Relaxed crystal structures

RuTeS (P213), relaxed in r2SCAN+rVV10:
{"group": "P2_13", "cell": {"a": 6.035}, "sites": [["Ru", "4a", 0.9863, 0.9863, 0.9863], ["S", "4a", 0.3825, 0.3825, 0.3825], ["Te", "4a", 0.6227, 0.6227, 0.6227]]}

Be2PoTe (P-4m2), relaxed in r2SCAN+rVV10:
{"group": "P-4m2", "cell": {"a": 4.058, "c": 5.742}, "sites": [["Be", "2g", 0, 0.5, 0.2408], ["Te", "1a", 0, 0, 0], ["Po", "1c", 0.5, 0.5, 0.5]]}

ZrOsTe (F-43m), relaxed in r2SCAN+rVV10:
{"group": "F-43m", "cell": {"a": 6.308}, "sites": [["Zr", "4a", 0, 0, 0], ["Os", "4c", 0.25, 0.25, 0.25], ["Te", "4b", 0.5, 0.5, 0.5]]}
